Relaxed point defects in GaAlBaSe4 (I222)

Each is one defect in a periodic cell, named by the atoms that it adds and removes. Nearby atoms may have rearranged, and its site needn't be the most stable one. Unless it was free, the lattice is the bulk crystal's, which may come from another functional.

One interstitial Ga atom (Al8Ba8Ga9Se32, charge +2, atomic moments summing to 0.6 μB), relaxed in r2SCAN:
57
Lattice="0 0 -12.4457 -8.1452 8.0646 -6.2228 8.1452 8.0646 -6.2228" pbc="T T T"
Ga -0.006 16.119 -24.876
Se -1.239 14.829 -23.242
Ga 4.045 12.113 -21.774
Se -2.794 13.303 -20.331
Se 2.745 10.83 -20.194
Ga 0.015 8.113 -18.684
Al -4.089 12.076 -18.726
Ba 0.038 12.12 -18.703
Se -2.732 10.796 -17.185
Se -1.296 6.792 -17.132
Se 1.274 9.407 -17.083
Se 5.332 10.83 -17.139
Ba -4.027 8.012 -15.855
Ga -3.94 12.152 -15.651
Al -0.031 8.092 -15.555
Ba 4.026 8.089 -15.574
Ga 4.016 12.111 -15.569
Al -0.057 15.998 -15.507
Se 2.676 2.711 -13.979
Se -2.819 5.398 -14.01
Se 1.256 6.796 -14.001
Se -1.406 9.358 -14.044
Se 2.707 10.8 -14.013
Se 1.28 14.765 -13.995
Se -6.735 7.055 -13.88
Al -4.095 4.093 -12.453
Ba -0.074 4.09 -12.457
Ga -5.078 8.985 -12.454
Ga -0.086 8.078 -12.449
Ga 7.904 8.166 -12.437
Ba -0.049 12.04 -12.444
Al 4 12.061 -12.439
Se -3.101 10.637 -11.068
Se 1.306 1.362 -10.918
Se 2.797 5.324 -10.925
Se -5.386 5.419 -10.908
Se 6.777 6.746 -10.894
Se -1.381 6.789 -10.864
Se 1.239 9.385 -10.893
Se 5.341 10.798 -10.902
Se 2.692 13.363 -10.907
Al -0.038 8.073 -9.351
Al 0.021 0.132 -9.339
Ba 3.99 8.136 -9.347
Ba -4.038 8.001 -9.048
Se -1.382 1.394 -7.845
Se 2.617 2.854 -7.838
Se 5.353 5.378 -7.759
Se 1.284 6.782 -7.811
Se 6.838 9.327 -7.817
Se -1.297 9.416 -7.807
Se -2.825 5.309 -7.733
Al 3.938 4.199 -6.268
Ba -0.14 4.156 -6.241
Se 2.659 5.391 -4.682
Se 1.151 1.419 -4.617
Ga 3.903 3.987 -3.152

One interstitial Al atom (Al9Ba8Ga8Se32, charge +3), relaxed in r2SCAN:
57
Lattice="0 0 -12.4457 -8.1452 8.0646 -6.2228 8.1452 8.0646 -6.2228" pbc="T T T"
Ga -3.978 12.064 -21.753
Se 2.754 10.957 -20.319
Se -5.327 10.784 -20.196
Se -2.739 13.41 -20.171
Ba -0.061 12.039 -18.686
Ga 7.839 8.262 -18.569
Se 5.073 10.556 -17.272
Se 6.74 6.736 -17.077
Se -1.32 6.816 -17.105
Se 1.312 9.401 -17.135
Se -2.778 10.81 -17.103
Se -1.16 14.826 -16.987
Ga 3.75 11.913 -15.67
Ba 3.891 7.895 -15.552
Ba -4.03 8.179 -15.556
Al -0.031 8.16 -15.586
Al 7.922 7.882 -15.403
Se -2.747 5.449 -14.023
Se -6.802 6.781 -14.031
Se 1.268 6.864 -14.037
Se -1.302 9.461 -14.029
Se 2.721 10.702 -13.94
Se 6.545 9.12 -13.835
Ba 0.084 4.206 -12.775
Al -4.157 4.233 -12.587
Al 4.259 11.862 -12.513
Al 4.08 4.049 -12.419
Ga -0.038 8.144 -12.445
Al -4.007 12.071 -12.448
Ba 0.045 12.166 -12.427
Ga -7.887 7.956 -12.248
Se 2.742 5.336 -10.913
Se -5.403 5.405 -10.904
Se -1.292 6.744 -10.918
Se 1.29 9.394 -10.858
Se -2.696 10.785 -10.897
Se -6.746 9.41 -10.773
Se 0.604 1.784 -10.464
Al -1.419 2.728 -9.319
Ga 4.057 4.063 -9.322
Al 0.008 8.036 -9.347
Ba 4.011 8.038 -9.329
Ba -3.977 8.105 -9.306
Se -2.375 4.721 -8.145
Se 5.394 5.352 -7.761
Se 1.283 6.718 -7.794
Se -1.303 9.343 -7.812
Se 2.754 2.756 -7.733
Se -6.831 7.091 -7.49
Ga 0.016 8.066 -6.247
Ba 0.155 4.123 -5.904
Se -5.068 5.394 -4.947
Se 2.852 5.293 -4.659
Se -2.64 2.656 -4.632
Ga -3.972 4.106 -3.213
Al 0.026 0.108 -2.976
Se -1.43 1.442 -1.595

One interstitial Al atom (Al9Ba8Ga8Se32, charge +2, atomic moments summing to 0.4 μB), relaxed in r2SCAN:
57
Lattice="0 0 -12.4457 -8.1452 8.0646 -6.2228 8.1452 8.0646 -6.2228" pbc="T T T"
Al -0.127 15.992 -21.739
Se 1.306 14.826 -20.256
Se -5.34 10.768 -20.198
Se 2.798 10.863 -20.2
Ba -0.048 12.059 -18.673
Ga 7.983 8.158 -18.633
Se 5.277 10.693 -17.155
Se 6.751 6.736 -17.109
Se -1.354 6.821 -17.105
Se 1.293 9.391 -17.103
Se -2.794 10.809 -17.101
Se -1.243 14.87 -17.095
Ga -4.043 4.069 -15.582
Ba 3.954 7.967 -15.55
Al -0.046 8.123 -15.569
Ba -4.099 8.157 -15.574
Ga 3.864 12.008 -15.571
Se 5.384 5.339 -13.965
Se -2.767 5.428 -14.007
Se 1.278 6.825 -14.043
Se 6.701 9.287 -13.959
Se -1.338 9.392 -14.003
Se 2.725 10.72 -13.942
Ba 0.065 4.145 -12.731
Al -4.091 4.178 -12.503
Al 4.141 11.974 -12.451
Al 4.068 4.043 -12.428
Ga -7.976 8.042 -12.355
Ga -0.033 8.084 -12.438
Al -4.068 12.08 -12.445
Ba -0.009 12.107 -12.433
Se 2.73 5.337 -10.925
Se -5.4 5.364 -10.891
Se -1.293 6.709 -10.887
Se 1.28 9.36 -10.856
Se -2.761 10.771 -10.91
Se -6.767 9.393 -10.816
Se 0.934 1.533 -10.695
Al -1.012 3.094 -9.328
Ga 4.019 4.051 -9.329
Al 0.001 8.021 -9.331
Ba 4.023 8.04 -9.328
Ba -4.003 8.057 -9.287
Ga -4.024 12.068 -9.317
Se -2.592 5.014 -7.917
Se 5.357 5.331 -7.764
Se 1.283 6.728 -7.768
Se -1.303 9.353 -7.814
Se 2.707 2.756 -7.744
Se -6.846 6.901 -7.658
Ga -0.001 8.074 -6.232
Ba 0.089 4.118 -5.935
Se -5.262 5.359 -4.786
Se 2.813 5.324 -4.652
Se -2.721 2.694 -4.632
Al 0.011 0.049 -3.058
Se -1.373 1.364 -1.601

Se in place of one Ba atom (Al8Ba7Ga8Se33, charge +2, atomic moments summing to 1.3 μB), relaxed in r2SCAN:
56
Lattice="0 0 -12.4457 -8.1452 8.0646 -6.2228 8.1452 8.0646 -6.2228" pbc="T T T"
Se 1.274 14.856 -20.335
Se 2.915 10.806 -20.146
Ba 0.007 12.118 -18.762
Ga 0.084 8.096 -18.687
Se -1.26 6.8 -17.152
Se 6.807 6.84 -17.163
Se -2.897 10.76 -17.225
Se 1.302 9.45 -17.093
Se -1.267 14.807 -17.111
Ga -4.042 4.061 -15.57
Ba -4.056 8.049 -15.567
Al 0.025 8.102 -15.575
Ba 4.056 8.074 -15.588
Al 8.046 8.121 -15.561
Ga -4.158 11.991 -15.575
Se 1.291 6.617 -14.152
Se 2.63 2.677 -14.12
Se -2.609 5.356 -14.101
Se 2.812 10.856 -14.07
Se -2.794 13.335 -14.095
Se 6.763 9.355 -13.981
Se -5.374 10.699 -13.963
Se 5.204 5.331 -13.911
Se -1.3 9.249 -13.945
Ga -0.174 0.176 -12.522
Al 3.841 3.935 -12.514
Al -3.853 4.119 -12.502
Ga 0.078 7.846 -12.505
Ga -8.128 8.052 -12.472
Al -4.058 12.079 -12.482
Ba 0.008 12.096 -12.485
Se -5.24 5.358 -10.988
Se 1.335 9.245 -10.965
Se 1.101 1.557 -10.878
Se -2.484 2.888 -10.873
Se 0.016 3.98 -10.872
Se 2.457 5.136 -10.898
Se -1.128 6.489 -10.855
Se -2.747 10.802 -10.909
Se 5.363 10.815 -10.944
Se 2.746 13.405 -10.912
Ba -4.072 8.071 -9.358
Ba 4.096 8.075 -9.359
Ga -3.973 4.122 -9.337
Al 0.101 7.977 -9.349
Se -1.226 9.333 -7.887
Se 1.407 6.758 -7.755
Se -2.756 5.429 -7.72
Se -6.89 6.894 -7.732
Ba 0.002 4.03 -6.259
Al -4.078 4.077 -6.241
Se 1.316 1.305 -4.702
Se 2.793 5.334 -4.749
Al -0.017 0.085 -3.136
Ga 4.03 3.999 -3.135
Se -1.348 1.458 -1.697

Se in place of one Ba atom (Al8Ba7Ga8Se33, charge -2), relaxed in r2SCAN:
56
Lattice="0 0 -12.4457 -8.1452 8.0646 -6.2228 8.1452 8.0646 -6.2228" pbc="T T T"
Al 0.007 16.113 -21.822
Se -5.327 10.722 -20.187
Se 3.046 10.945 -20.167
Se -2.635 13.222 -20.237
Al -4.057 12.057 -18.67
Ba 0.168 12.077 -18.665
Se -1.292 6.814 -17.191
Se 6.805 6.778 -17.115
Se 1.375 9.327 -17.073
Se -2.684 10.851 -17.104
Se -1.249 14.762 -17.135
Se 4.795 10.182 -17.025
Ba -4.123 8.207 -15.696
Ga -4.021 4.218 -15.62
Al -0.002 8.056 -15.563
Ga 3.858 11.89 -15.59
Al 0.007 16.092 -15.57
Ba 4.02 7.803 -15.116
Se -2.76 5.693 -14.244
Se -6.811 6.744 -14.068
Se -1.275 9.437 -14.065
Se 1.166 6.688 -14.005
Se 6.857 9.315 -13.999
Se 1.304 14.815 -14.01
Se 2.587 10.748 -13.893
Ga -0.032 0.068 -12.473
Al -3.682 4.314 -12.539
Ga -8.092 8.02 -12.467
Ga -0.004 8.102 -12.466
Al 4.018 12.067 -12.488
Ba -0.036 12.139 -12.393
Se -1.694 3.705 -11.376
Se -5.244 5.351 -10.97
Se 2.861 5.404 -10.963
Se -2.77 10.726 -10.974
Se 1.254 1.323 -10.883
Se -1.32 6.914 -10.876
Se -6.807 9.325 -10.893
Se 1.361 9.411 -10.887
Ga 4.115 4.136 -9.373
Al 0.036 8.123 -9.366
Ba -4.036 8.023 -9.283
Ba 4.126 8.124 -9.309
Ga -4.042 11.954 -9.328
Se -2.806 5.115 -7.911
Se 2.767 2.817 -7.816
Se 1.336 6.787 -7.834
Se -1.221 9.436 -7.799
Se 5.388 5.378 -7.725
Ba -0.006 4.03 -6.247
Al 4.077 4.038 -6.229
Ga 0.071 8.095 -6.248
Se -5.389 5.4 -4.79
Se -2.77 2.79 -4.713
Se 2.792 5.274 -4.632
Se -1.28 1.297 -1.662

Se in place of one Ba atom (Al8Ba7Ga8Se33, charge -4), relaxed in r2SCAN:
56
Lattice="0 0 -12.4457 -8.1452 8.0646 -6.2228 8.1452 8.0646 -6.2228" pbc="T T T"
Se 1.324 14.798 -20.275
Se -5.327 10.768 -20.239
Se 2.881 10.903 -20.205
Se -2.735 13.365 -20.231
Ba 0.144 12.097 -18.71
Ga 0.003 16.098 -18.726
Ga 0.005 8.11 -18.644
Se 6.816 6.778 -17.151
Se -1.333 14.775 -17.207
Se -1.281 6.769 -17.098
Se -6.784 9.293 -17.134
Se 1.277 9.4 -17.051
Se -2.749 10.822 -17.132
Se 5.251 10.557 -16.948
Ba -4.115 7.961 -15.691
Al -8.102 8.025 -15.642
Ga 3.996 12.005 -15.564
Ba 4.009 8.017 -15.47
Al -0.004 8.078 -15.502
Ga -3.846 4.594 -15.399
Se 6.872 9.32 -14.082
Se 1.255 14.804 -14.133
Se 1.302 6.816 -14.001
Se -1.395 9.311 -14
Se 2.669 10.769 -13.955
Se -1.886 4.879 -13.545
Al 4.033 4.041 -12.455
Ba -0.035 12.112 -12.503
Al -3.766 3.902 -12.443
Ga -0.079 7.967 -12.407
Al 3.928 12.137 -12.395
Se -0.139 3.959 -12.23
Se 2.497 13.482 -11.134
Se -5.222 5.33 -11.011
Se -2.763 10.777 -10.967
Se 2.839 5.409 -10.912
Se 1.249 9.396 -10.887
Se -1.419 6.904 -10.744
Ga 4.1 4.113 -9.373
Al 8.056 8.021 -9.398
Ba 4.048 8.231 -9.375
Ba -4.115 8.06 -9.317
Al -0.057 8.158 -9.315
Ga -4.038 12.03 -9.335
Se 6.784 9.286 -7.886
Se 2.78 2.76 -7.811
Se -2.867 5.306 -7.763
Se 1.281 6.827 -7.791
Se 5.361 5.385 -7.741
Se -1.315 9.447 -7.729
Ba -0.092 4.024 -6.28
Al 4.062 4.034 -6.249
Se 1.256 1.288 -4.697
Se -2.814 2.878 -4.689
Se 2.757 5.285 -4.681
Ga -0.002 0.057 -0.077

Se in place of one Ba atom (Al8Ba7Ga8Se33, charge +3, atomic moments summing to 0.6 μB), loosely relaxed in r2SCAN:
56
Lattice="0 0 -12.4457 -8.1452 8.0646 -6.2228 8.1452 8.0646 -6.2228" pbc="T T T"
Se 1.28 14.851 -20.339
Se 2.931 10.809 -20.137
Ba 0.007 12.121 -18.762
Ga 0.112 8.093 -18.685
Ga 7.922 8.239 -18.747
Se 6.792 6.831 -17.16
Se -2.895 10.75 -17.233
Se -1.24 6.801 -17.145
Se 1.311 9.465 -17.091
Se -1.246 14.824 -17.102
Ga -4.027 4.053 -15.568
Ba -4.064 8.049 -15.559
Al 0.024 8.142 -15.571
Ba 4.057 8.08 -15.596
Al 8.035 8.104 -15.558
Ga -4.134 11.985 -15.581
Se 1.251 6.583 -14.171
Se 2.609 2.667 -14.125
Se -2.59 5.354 -14.1
Se 2.817 10.856 -14.068
Se -2.783 13.339 -14.105
Se 6.76 9.345 -13.98
Se -5.375 10.708 -13.976
Se 5.177 5.332 -13.901
Se -1.309 9.24 -13.922
Al 3.826 3.914 -12.516
Al -3.845 4.135 -12.497
Ga 0.082 7.825 -12.501
Ga -8.101 8.055 -12.474
Al -4.061 12.1 -12.495
Ba 0.005 12.089 -12.468
Se -5.232 5.364 -10.983
Se 1.342 9.229 -10.972
Se 1.084 1.564 -10.879
Se -2.472 2.887 -10.861
Se 0.014 3.964 -10.943
Se 2.438 5.121 -10.906
Se -6.805 9.383 -10.934
Se -2.77 10.808 -10.903
Se 5.366 10.805 -10.944
Se 2.751 13.398 -10.907
Se -1.12 6.462 -10.848
Ba -4.068 8.069 -9.354
Ba 4.101 8.071 -9.355
Ga -3.972 4.126 -9.329
Al 0.106 7.976 -9.348
Se -1.221 9.324 -7.884
Se 1.411 6.744 -7.754
Se -2.746 5.43 -7.712
Se -6.914 6.912 -7.726
Ba 0.005 4.018 -6.248
Al -4.074 4.081 -6.24
Se 2.791 5.347 -4.76
Al -0.014 0.144 -3.139
Ga 4.004 3.995 -3.132
Se -1.354 1.498 -1.696

Se in place of one Ba atom (Al8Ba7Ga8Se33, charge +1, atomic moments summing to 0.6 μB), relaxed in r2SCAN:
56
Lattice="0 0 -12.4457 -8.1452 8.0646 -6.2228 8.1452 8.0646 -6.2228" pbc="T T T"
Se 1.263 14.856 -20.336
Se 2.899 10.824 -20.154
Ba 0.004 12.112 -18.759
Ga -0.001 16.113 -18.694
Se -1.277 6.805 -17.157
Se 6.812 6.847 -17.163
Se -2.878 10.763 -17.208
Se 1.299 9.431 -17.096
Se -1.278 14.798 -17.112
Ga -4.029 4.067 -15.57
Ba -4.062 8.058 -15.569
Al 0.028 8.069 -15.575
Ba 4.061 8.069 -15.581
Al 8.052 8.132 -15.567
Ga -4.16 11.997 -15.574
Se 2.637 2.672 -14.123
Se -2.638 5.383 -14.1
Se 1.324 6.645 -14.138
Se 2.802 10.854 -14.072
Se -2.795 13.332 -14.086
Se -1.288 9.253 -13.958
Se 6.761 9.356 -13.986
Se -5.377 10.706 -13.958
Se 5.224 5.312 -13.918
Ga -0.151 0.186 -12.522
Al 3.861 3.904 -12.521
Al -3.87 4.136 -12.51
Ga 0.085 7.859 -12.505
Al -4.056 12.067 -12.475
Ba 0.007 12.099 -12.479
Se -5.257 5.361 -10.981
Se 1.336 9.256 -10.957
Se 1.11 1.549 -10.883
Se -2.502 2.901 -10.889
Se 2.479 5.123 -10.91
Se -1.127 6.508 -10.858
Se -2.729 10.809 -10.913
Se 2.749 13.4 -10.918
Se 0.02 3.99 -10.802
Ba -4.065 8.081 -9.361
Ba 4.092 8.079 -9.355
Ga -3.982 4.117 -9.344
Al 0.099 7.98 -9.349
Se -1.227 9.343 -7.889
Se 1.41 6.77 -7.763
Se -2.766 5.42 -7.726
Se -6.883 6.889 -7.737
Ba 0.007 4.04 -6.269
Al -4.081 4.061 -6.244
Ga 0.064 8.093 -6.247
Se 1.304 1.29 -4.702
Se -2.776 2.754 -4.724
Se 2.8 5.33 -4.743
Al -0.028 0.06 -3.135
Ga 4.032 3.996 -3.135
Se -1.363 1.424 -1.698

Se in place of one Ba atom (Al8Ba7Ga8Se33, charge -1, atomic moments summing to 0.6 μB), relaxed in r2SCAN:
56
Lattice="0 0 -12.4457 -8.1452 8.0646 -6.2228 8.1452 8.0646 -6.2228" pbc="T T T"
Se -1.303 14.744 -23.257
Al -0.001 16.045 -21.708
Se -5.379 10.767 -20.203
Se 2.947 10.878 -20.166
Se -2.753 13.351 -20.226
Ba 0.051 12.059 -18.709
Ga 8.104 8.06 -18.597
Ga 0.078 15.98 -18.553
Se -1.277 6.826 -17.202
Se 1.372 9.366 -17.141
Se -2.732 10.875 -17.144
Se -1.209 14.659 -17
Ba -4.149 8.237 -15.805
Al 0.033 8.064 -15.603
Ba 4.03 7.927 -15.494
Al 0.007 16.063 -15.48
Se -2.844 5.714 -14.347
Se 1.256 6.706 -14.078
Se -1.293 9.372 -14.093
Se -6.757 6.718 -13.968
Se 2.769 10.771 -14.003
Se 6.815 9.145 -13.83
Al -3.922 4.421 -12.712
Al 4.017 4.044 -12.46
Ga -0.007 8.01 -12.524
Al -4.082 12.083 -12.459
Ba -0.046 12.064 -12.496
Al 4.017 12.104 -12.448
Se -1.71 3.724 -12.086
Se 2.648 13.394 -10.979
Se -5.202 5.265 -10.912
Se 2.762 5.367 -10.93
Se -1.375 6.833 -10.92
Se 1.306 9.348 -10.94
Se -2.773 10.765 -10.944
Se 1.158 1.333 -10.793
Se -6.854 9.323 -10.803
Se -2.192 2.63 -10.117
Ga 4.072 4.118 -9.369
Ba 4.074 8.05 -9.418
Al -0.003 8.062 -9.402
Ga -4.003 4.009 -9.264
Ba -4.063 8.108 -9.293
Ga -4.076 12.017 -9.324
Se 1.312 6.761 -7.864
Se -1.243 9.414 -7.851
Se 2.762 2.768 -7.807
Se 6.74 9.215 -7.774
Se -2.814 5.413 -7.677
Se 5.363 5.362 -7.733
Se -6.807 6.767 -7.705
Ba -0.011 4.007 -6.257
Ga 0.06 8.089 -6.29
Se -2.789 2.768 -4.701
Se 2.747 5.27 -4.683
Ga -4.1 4.139 -3.203

Se in place of one Ba atom (Al8Ba7Ga8Se33, charge -3, atomic moments summing to 0.6 μB), loosely relaxed in r2SCAN:
56
Lattice="0 0 -12.4457 -8.1452 8.0646 -6.2228 8.1452 8.0646 -6.2228" pbc="T T T"
Se -1.333 14.802 -23.35
Al -0.022 16.102 -21.829
Se 1.324 14.807 -20.296
Se -5.313 10.735 -20.183
Se 3.08 10.898 -20.151
Se -2.624 13.246 -20.234
Ga 0.006 8.11 -18.669
Al -4.038 12.073 -18.671
Ga 0.043 16.079 -18.696
Ba 0.244 12.085 -18.63
Se -1.357 6.798 -17.191
Se -2.686 10.865 -17.087
Se -1.245 14.743 -17.136
Se 1.28 9.323 -17.036
Se 4.842 10.02 -17.016
Ba -4.16 8.196 -15.696
Ga 4.045 11.773 -15.663
Ga -4.064 4.219 -15.609
Al 0.007 16.077 -15.576
Al -0.085 8.041 -15.545
Ba 3.924 7.836 -15.093
Se -2.851 5.703 -14.243
Se 1.073 6.676 -13.979
Se 6.844 9.3 -13.992
Se -1.34 9.443 -14.049
Se 1.304 14.812 -14.014
Se 2.618 10.771 -13.933
Ga -0.053 0.06 -12.473
Al -3.493 4.147 -12.482
Al 4.025 12.071 -12.512
Ga -0.058 8.12 -12.439
Ba -0.015 12.132 -12.436
Se -1.361 3.881 -11.594
Se -5.118 5.268 -10.982
Se 2.867 5.422 -10.97
Se -2.775 10.742 -10.975
Se 1.245 1.3 -10.882
Se -6.808 9.315 -10.899
Se 1.357 9.438 -10.896
Se -1.366 7.014 -10.807
Ga 4.112 4.157 -9.371
Ba -4.06 7.998 -9.287
Ba 4.112 8.143 -9.3
Al 0.012 8.215 -9.339
Ga -4.026 11.974 -9.32
Se -2.758 5.106 -7.91
Se 2.757 2.839 -7.817
Se 1.302 6.839 -7.82
Se -1.25 9.5 -7.76
Se 5.374 5.399 -7.714
Ba -0.03 4.037 -6.265
Al 4.066 4.054 -6.219
Se -5.408 5.389 -4.815
Se -2.783 2.798 -4.712
Se 2.771 5.272 -4.621
Se -1.283 1.279 -1.68

Se in place of one Ga atom (Al8Ba8Ga7Se33, charge +3), loosely relaxed in r2SCAN:
56
Lattice="0 0 -12.4457 -8.1452 8.0646 -6.2228 8.1452 8.0646 -6.2228" pbc="T T T"
Se -1.555 14.309 -22.656
Al -0.111 15.96 -21.609
Se -5.377 10.803 -20.328
Se 2.798 10.791 -20.095
Ga -0.019 8.118 -18.664
Ba 0.047 12.118 -18.696
Al -4.192 11.714 -18.56
Se -1.323 6.794 -17.108
Se 1.225 9.448 -17.063
Se -2.677 10.721 -17.124
Se 2.707 13.404 -16.932
Al -0.039 8.079 -15.554
Ba 3.919 8.214 -15.615
Ga -3.955 12.182 -15.629
Ba -4.019 8.029 -15.479
Ga -4.113 4.087 -15.429
Se 5.523 5.534 -14.408
Se 1.354 14.75 -14.226
Se 1.301 6.771 -14.044
Se -1.324 9.353 -13.978
Se -6.759 6.799 -13.934
Se 2.839 10.788 -13.854
Se -2.826 5.4 -13.849
Se -0.07 15.844 -12.593
Ba -0.029 4.163 -12.446
Ga 0.032 8.061 -12.439
Ba 0.005 11.96 -12.411
Al -4.098 4.065 -12.323
Se 2.952 5.368 -11.123
Se 1.051 1.053 -10.98
Se 6.8 6.814 -10.978
Se -2.864 10.793 -11.026
Se 1.34 9.368 -10.87
Se -2.724 2.801 -10.833
Se -1.23 6.749 -10.842
Se 2.72 13.397 -10.84
Al -8.077 8.052 -9.575
Ba -3.92 8.076 -9.457
Ba 4.02 8.109 -9.361
Al 0.038 8.099 -9.314
Ga -4.028 4.045 -9.198
Se 2.731 2.839 -7.986
Se -1.301 1.361 -7.821
Se 5.436 5.392 -7.784
Se 1.33 6.819 -7.77
Se -1.29 9.428 -7.828
Se -2.786 5.399 -7.651
Ga 0.017 0.089 -6.257
Ba -0.024 4.116 -6.264
Al 4.017 4.077 -6.345
Al -4.036 4.059 -6.098
Se 2.723 5.386 -4.795
Se 1.371 1.372 -4.721
Se -2.704 2.808 -4.482
Ga 4.002 4.07 -3.275
Se -1.14 1.256 -1.634

Se in place of one Ga atom (Al8Ba8Ga7Se33, charge +2, atomic moments summing to 0.7 μB), relaxed in r2SCAN:
56
Lattice="0 0 -12.4457 -8.1452 8.0646 -6.2228 8.1452 8.0646 -6.2228" pbc="T T T"
Se -1.332 14.613 -23.038
Al -0.035 16.056 -21.601
Se -2.734 13.406 -20.385
Se 2.785 10.793 -20.122
Al -4.025 12.073 -18.772
Ba 0.02 12.087 -18.672
Se -2.744 10.779 -17.219
Se -1.307 6.777 -17.127
Se 1.298 9.384 -17.105
Se 2.745 13.404 -16.987
Ga -4.005 12.135 -15.674
Al -0.005 8.066 -15.589
Ga -4.102 4.062 -15.459
Ba -3.992 8.051 -15.532
Ba 3.983 8.109 -15.538
Se 1.299 6.763 -14.051
Se 1.27 14.787 -14.08
Se 2.757 2.744 -14.041
Se -1.297 9.365 -14.04
Se 6.811 9.367 -13.968
Se -2.741 13.397 -14.027
Se -2.81 5.38 -13.892
Se -6.769 6.782 -13.931
Se 2.818 10.783 -13.897
Ga 0.007 8.06 -12.469
Ba 0.01 4.163 -12.446
Ba -0.008 11.961 -12.43
Se -0.099 16.029 -12.42
Al -4.083 4.05 -12.349
Se 2.86 5.381 -11.039
Se -2.849 10.76 -11.02
Se -1.296 6.773 -10.885
Se 6.82 6.762 -10.889
Se 1.32 9.353 -10.891
Se 2.74 13.39 -10.855
Se 1.176 1.249 -10.828
Se -2.733 2.76 -10.848
Ba -3.974 8.097 -9.367
Ba 4.003 8.063 -9.365
Al 0.012 8.069 -9.347
Ga -4.034 4.03 -9.241
Se 2.724 2.774 -7.966
Se 1.304 6.765 -7.811
Se -1.275 9.401 -7.831
Se -2.777 5.366 -7.676
Al 4.027 4.031 -6.333
Ga 0.009 0.024 -6.191
Ba -0.01 4.079 -6.24
Ga 0.003 8.084 -6.247
Al -4.049 4.041 -6.134
Se 2.755 5.349 -4.784
Se 1.332 1.336 -4.651
Se -2.731 2.762 -4.531
Al 0.004 0.008 -3.223
Ga 4.022 4.022 -3.225
Se -1.263 1.364 -1.652

Se in place of one Al atom (Al7Ba8Ga8Se33, charge +3), loosely relaxed in r2SCAN:
56
Lattice="0 0 -12.4457 -8.1452 8.0646 -6.2228 8.1452 8.0646 -6.2228" pbc="T T T"
Se -1.159 14.967 -23.324
Ga 3.652 12.199 -21.661
Se 2.675 10.681 -20.183
Se 1.12 14.984 -20.197
Se -5.564 10.519 -19.747
Al 4.098 11.98 -18.701
Ba -0.029 12.012 -18.514
Se -6.46 9.555 -17.668
Se -1.314 6.746 -17.117
Se 1.317 9.322 -17.094
Se 5.422 10.752 -17.134
Se -2.754 10.815 -17.012
Se -1.304 14.725 -16.977
Al 0.001 8.02 -15.566
Ba -4.026 8.082 -15.588
Ba 4.017 8.109 -15.523
Al 0.001 16.115 -15.529
Se -2.835 5.193 -14.149
Se 2.762 10.844 -14.11
Se 1.326 14.755 -14.073
Se 1.321 6.752 -14.011
Se -1.315 9.326 -14.042
Se -5.412 10.741 -13.98
Se 5.333 5.284 -13.841
Se 6.407 9.524 -13.381
Ba 0.035 12.011 -12.621
Ba -0.085 4.163 -12.453
Ga 0.021 8.073 -12.45
Al -4.091 11.991 -12.436
Al 4.012 3.974 -12.301
Ga 8.031 8.113 -12.223
Se 5.534 10.595 -11.301
Se -5.327 5.354 -11.07
Se 2.787 13.351 -11.037
Se -1.326 6.813 -10.891
Se 1.32 9.385 -10.891
Se -2.665 10.705 -10.941
Se 2.742 5.339 -10.83
Ga -3.608 12.276 -9.511
Ga -4.04 4.077 -9.427
Ba 4.064 8.02 -9.354
Se -0.065 0.214 -9.291
Ga 4.052 4.056 -9.255
Ba -4.065 8.035 -9.324
Al 0 8.096 -9.344
Se -2.738 5.361 -7.846
Se 1.315 6.8 -7.801
Se -1.316 9.387 -7.796
Se 5.341 5.346 -7.626
Al -4.021 4.015 -6.368
Ga -8.054 8.116 -6.381
Ba 0.079 4.152 -6.238
Ga -0.023 8.066 -6.239
Se 1.302 1.335 -4.575
Se 2.849 5.23 -4.555
Se -1.328 1.314 -1.603

Se in place of one Al atom (Al7Ba8Ga8Se33, charge +2, atomic moments summing to 0.7 μB), relaxed in r2SCAN:
56
Lattice="0 0 -12.4457 -8.1452 8.0646 -6.2228 8.1452 8.0646 -6.2228" pbc="T T T"
Ga -4.025 12.039 -21.696
Se 2.743 10.776 -20.282
Se -5.384 10.746 -20.02
Al 4.089 12.039 -18.755
Ba -0.021 11.998 -18.635
Se -6.554 9.434 -17.457
Se 5.37 10.758 -17.163
Se -1.302 6.752 -17.088
Se 6.932 6.924 -17.108
Se 1.294 9.351 -17.091
Se -1.316 14.754 -17.062
Se -2.729 10.867 -17.009
Ba 3.952 8.05 -15.56
Ba -3.962 8.068 -15.584
Al -0.009 16.1 -15.57
Al -0.002 8.054 -15.543
Se -2.765 5.269 -14.086
Se 2.732 10.83 -14.084
Se 1.294 14.744 -14.084
Se 1.305 6.77 -13.99
Se -6.891 6.869 -14.012
Se -1.311 9.354 -14.008
Se -5.39 10.761 -13.956
Se 5.361 5.329 -13.931
Se 6.64 9.358 -13.792
Ba -0.03 4.131 -12.48
Ba 0.017 12.009 -12.479
Al 4.051 12.108 -12.537
Ga -0.006 8.067 -12.423
Al 4.085 4.068 -12.331
Ga 8.087 8.078 -12.305
Al -4.114 12.021 -12.349
Se -5.365 5.351 -11.068
Se 5.364 10.745 -11.052
Se -1.318 6.763 -10.872
Se 1.297 9.361 -10.856
Se 2.763 5.352 -10.816
Se -2.755 10.75 -10.832
Ga -4.081 4.046 -9.42
Ga 4.037 12.058 -9.42
Se 0.041 0.228 -9.339
Ba -4.058 8.034 -9.33
Al -0.01 8.054 -9.32
Ba 4.045 8.062 -9.323
Ga 4.068 4.069 -9.23
Se -2.77 5.325 -7.839
Se 1.307 6.762 -7.775
Se -1.327 9.344 -7.778
Se 5.335 5.368 -7.566
Ga -8.05 8.118 -6.392
Ba 0 4.11 -6.192
Ga -0.009 8.051 -6.219
Se -5.371 5.339 -4.742
Se 1.299 1.315 -4.622
Se 2.729 5.227 -4.555
Se -1.294 1.329 -1.625
